Relaxed structures: Fm-3m HfN(100) on I4/mmm Sr3Ti2O7(001)

8 cells of HfN(100) on 5 of Sr3Ti2O7(001), with [010] along [2-10]; the film is strained by −3.5% and −3.5% in the plane and +1.2% along its normal. The learned potential PET-MAD placed the film on the substrate, for up to three pairs of terminations. DFT then relaxed up to 6 Å on each side of the interface, with the rest of the substrate held and the rest of the film rigid, and the same atoms of each slab alone.

The interface (48 Hf, 48 N, 70 O, 30 Sr and 20 Ti atoms), relaxed in r2SCAN+rVV10:
216
Lattice="3.896 7.7921 0 -7.7921 3.896 0 0 0 46.08" pbc="T T F"
O -3.9 3.893 6.892
O -0.004 3.893 6.892
O -3.9 7.789 6.892
O -0.004 7.789 6.892
O 3.892 7.789 6.892
Sr -1.94 1.952 7.093
Sr -5.836 5.848 7.093
Sr -1.94 5.848 7.093
Sr 1.956 5.848 7.093
Sr -1.94 9.744 7.093
O -0.001 1.946 8.841
Ti -7.787 3.898 8.801
O -5.845 3.894 8.841
Ti -3.891 3.898 8.801
O -1.949 3.894 8.841
Ti 0.005 3.898 8.801
O 1.947 3.894 8.841
O -3.897 5.842 8.841
O -0.001 5.842 8.841
Ti -3.891 7.794 8.801
O -1.949 7.79 8.841
Ti 0.005 7.794 8.801
O 1.947 7.79 8.841
O -3.897 9.738 8.841
O -0.001 9.738 8.841
Sr -1.943 1.949 10.824
O -3.898 3.894 10.809
O -0.002 3.894 10.809
Sr -5.839 5.845 10.824
Sr -1.943 5.845 10.824
Sr 1.953 5.845 10.824
O -3.898 7.79 10.809
O -0.002 7.79 10.809
O 3.894 7.79 10.809
Sr -1.943 9.741 10.824
O -3.896 1.948 12.749
O 0 1.948 12.749
O -5.844 3.896 12.749
O -1.948 3.896 12.749
O 1.948 3.896 12.749
O -3.896 5.844 12.749
O 0 5.844 12.749
O -1.948 7.792 12.749
O 1.948 7.792 12.749
O -3.896 9.74 12.749
Ti 0 0 12.778
Ti -3.896 3.896 12.778
Ti 0 3.896 12.778
Ti -3.896 7.792 12.778
Ti 0 7.792 12.778
Sr -1.948 1.948 14.546
Sr -5.844 5.844 14.546
Sr -1.948 5.844 14.546
Sr 1.948 5.844 14.546
Sr -1.948 9.74 14.546
O 0 0 14.735
O -3.896 3.896 14.735
O 0 3.896 14.735
O -3.896 7.792 14.735
O 0 7.792 14.735
O -1.948 1.948 17.021
O -5.844 5.844 17.021
O -1.948 5.844 17.021
O 1.948 5.844 17.021
O -1.948 9.74 17.021
Sr 0 0 17.21
Sr -3.896 3.896 17.21
Sr 0 3.896 17.21
Sr -3.896 7.792 17.21
Sr 0 7.792 17.21
O -3.896 1.948 19.007
Ti -1.948 1.948 18.978
O 0 1.948 19.007
O -5.844 3.896 19.007
O -1.948 3.896 19.007
O 1.948 3.896 19.007
Ti -5.844 5.844 18.978
O -3.896 5.844 19.007
Ti -1.948 5.844 18.978
O 0 5.844 19.007
Ti 1.948 5.844 18.978
O -1.948 7.792 19.007
O 1.948 7.792 19.007
O -3.896 9.74 19.007
Ti -1.948 9.74 18.978
Sr -7.753 3.949 20.908
Sr -3.949 3.936 20.91
Sr 0.051 3.861 20.904
Sr -3.932 7.741 20.906
Sr 0 7.794 20.896
O -1.96 2.015 21.01
O -1.93 5.784 21.01
O -5.846 5.852 21.018
O 2.01 5.853 21.012
O -2.013 9.719 21.007
Ti -1.985 1.988 22.829
Ti -1.908 5.813 22.83
Ti 1.983 5.884 22.832
Ti -1.984 9.704 22.827
O -0.053 2.002 23.04
O -5.895 3.845 23.011
Ti -5.845 5.849 23.029
O -3.843 5.801 23.029
O 0.05 5.835 22.977
O -1.956 7.746 22.973
O 1.964 7.844 22.969
O -0.048 9.756 22.966
O -5.797 7.847 23.057
O -1.95 3.902 23.162
O -3.896 9.737 23.163
Sr 0.006 7.81 24.647
Sr -0.041 0.086 24.654
Sr -4.005 3.845 24.655
Sr 0.076 3.954 24.662
Sr -3.828 7.692 24.663
O -5.837 5.807 24.92
O -2.487 2.013 25.442
O -1.412 5.84 25.44
O -1.984 9.245 25.427
O 1.981 6.425 25.455
Hf -2.826 2.001 27.386
Hf -1.071 5.885 27.384
Hf 1.952 6.774 27.395
Hf -1.956 8.914 27.376
N -0.004 7.842 27.6
N -0.95 0.974 27.746
N -4.82 2.999 27.729
N -2.947 6.921 27.734
N -1.95 3.945 27.826
N 0.921 4.898 27.751
N -3.894 9.793 27.825
Hf 0.013 2.955 27.944
Hf -6.8 3.964 27.942
Hf -3.911 4.94 27.937
N -5.845 5.898 27.876
Hf -4.889 7.832 27.938
N -2.91 1.998 29.922
N -0.989 5.897 29.925
N 1.946 6.857 29.925
N -1.947 8.832 29.922
N -0.001 2.964 29.98
N -6.809 3.95 29.98
N -3.897 4.933 29.976
N -4.881 7.846 29.975
Hf -0.003 7.844 30.038
Hf -1.03 0.991 30.142
Hf -4.835 2.919 30.139
Hf -1.95 3.948 30.139
Hf 0.938 4.977 30.14
Hf -2.868 6.906 30.138
Hf -3.895 9.792 30.139
Hf -5.844 5.899 30.217
Hf -2.921 2.001 32.302
Hf 0.004 2.971 32.293
Hf -6.816 3.954 32.291
Hf -3.902 4.926 32.289
Hf -0.977 5.895 32.303
Hf 1.948 6.869 32.303
Hf -4.874 7.84 32.292
Hf -1.95 8.82 32.301
N -0.002 7.845 32.423
N -0.986 1.023 32.477
N -4.868 2.963 32.475
N -1.95 3.949 32.484
N 0.97 4.934 32.478
N -5.845 5.895 32.518
N -2.912 6.873 32.476
N -3.897 9.793 32.484
Hf -0.976 1.025 34.673
N -2.924 1.999 34.673
Hf -4.872 2.973 34.673
N -0.002 2.973 34.673
N -6.82 3.947 34.673
Hf -1.95 3.947 34.673
N -3.898 4.921 34.673
Hf 0.972 4.921 34.673
Hf -5.846 5.895 34.673
N -0.976 5.895 34.673
Hf -2.924 6.869 34.673
N 1.946 6.869 34.673
N -4.872 7.843 34.673
Hf -0.002 7.843 34.673
N -1.95 8.817 34.673
Hf -3.898 9.791 34.673
N -0.973 1.025 36.958
Hf -2.922 1.999 36.954
N -4.869 2.973 36.958
Hf 0 2.973 36.954
Hf -6.818 3.947 36.954
N -1.947 3.947 36.958
Hf -3.896 4.921 36.954
N 0.975 4.921 36.958
N -5.843 5.895 36.958
Hf -0.974 5.895 36.954
N -2.921 6.869 36.958
Hf 1.948 6.869 36.954
Hf -4.87 7.843 36.954
N 0.001 7.843 36.958
Hf -1.948 8.817 36.954
N -3.895 9.791 36.958
Hf -0.971 1.026 39.135
Hf -4.867 2.974 39.135
Hf -1.945 3.948 39.135
Hf 0.977 4.922 39.135
Hf -5.841 5.896 39.135
Hf -2.919 6.87 39.135
Hf 0.003 7.844 39.135
Hf -3.893 9.792 39.135
N -2.918 2.001 39.377
N 0.004 2.975 39.377
N -6.814 3.949 39.377
N -3.892 4.923 39.377
N -0.97 5.897 39.377
N 1.952 6.871 39.377
N -4.866 7.845 39.377
N -1.944 8.819 39.377

The strained slab of Fm-3m HfN(100) alone (48 Hf and 48 N atoms), relaxed in r2SCAN+rVV10:
96
Lattice="3.896 7.7921 0 -7.7921 3.896 0 0 0 25.6" pbc="T T F"
N -0.974 1.04 6.928
N -4.87 2.988 6.928
N -1.948 3.962 6.928
N 0.974 4.936 6.928
N -5.844 5.91 6.929
N -2.922 6.884 6.928
N 0 7.858 6.928
N -3.896 9.806 6.927
Hf -2.922 2.014 7.104
Hf 0 2.988 7.104
Hf -6.818 3.962 7.104
Hf -3.896 4.936 7.104
Hf -0.974 5.91 7.104
Hf 1.948 6.884 7.104
Hf -4.87 7.858 7.104
Hf -1.948 8.832 7.104
Hf -0.974 1.039 9.303
Hf -4.87 2.987 9.303
Hf -1.948 3.961 9.303
Hf 0.974 4.935 9.303
Hf -5.844 5.909 9.303
Hf -2.922 6.883 9.303
Hf 0 7.857 9.303
Hf -3.896 9.806 9.302
N -2.922 2.013 9.367
N 0 2.987 9.367
N -6.818 3.962 9.367
N -3.896 4.935 9.367
N -0.974 5.909 9.367
N 1.948 6.883 9.367
N -4.87 7.857 9.367
N -1.948 8.831 9.367
N -0.974 1.039 11.623
N -4.87 2.987 11.623
N -1.948 3.961 11.623
N 0.974 4.935 11.623
N -5.844 5.909 11.623
N -2.922 6.883 11.623
N 0 7.857 11.623
N -3.896 9.805 11.623
Hf -2.922 2.012 11.659
Hf 0 2.987 11.659
Hf -6.818 3.961 11.66
Hf -3.896 4.935 11.659
Hf -0.974 5.909 11.659
Hf 1.948 6.883 11.66
Hf -4.87 7.856 11.659
Hf -1.948 8.831 11.66
Hf -0.973 1.039 13.938
N -2.921 2.013 13.938
Hf -4.87 2.987 13.938
N 0.001 2.987 13.938
N -6.818 3.961 13.938
Hf -1.947 3.961 13.938
N -3.895 4.935 13.938
Hf 0.975 4.935 13.938
Hf -5.843 5.909 13.938
N -0.973 5.909 13.938
Hf -2.921 6.883 13.938
N 1.949 6.883 13.938
N -4.87 7.857 13.938
Hf 0.001 7.857 13.938
N -1.947 8.831 13.938
Hf -3.895 9.805 13.938
N -0.971 1.039 16.223
Hf -2.92 2.012 16.219
N -4.867 2.987 16.223
Hf 0.002 2.986 16.219
Hf -6.816 3.96 16.219
N -1.945 3.961 16.223
Hf -3.894 4.934 16.219
N 0.977 4.935 16.223
N -5.841 5.909 16.223
Hf -0.972 5.908 16.219
N -2.919 6.883 16.223
Hf 1.95 6.882 16.219
Hf -4.868 7.856 16.219
N 0.003 7.857 16.223
Hf -1.946 8.83 16.219
N -3.893 9.805 16.223
Hf -0.968 1.04 18.399
Hf -4.864 2.988 18.399
Hf -1.942 3.962 18.399
Hf 0.98 4.936 18.399
Hf -5.838 5.91 18.399
Hf -2.916 6.884 18.399
Hf 0.006 7.858 18.399
Hf -3.89 9.806 18.399
N -2.916 2.014 18.642
N 0.006 2.988 18.642
N -6.812 3.962 18.642
N -3.89 4.936 18.642
N -0.968 5.91 18.642
N 1.954 6.884 18.642
N -4.864 7.858 18.642
N -1.942 8.832 18.642
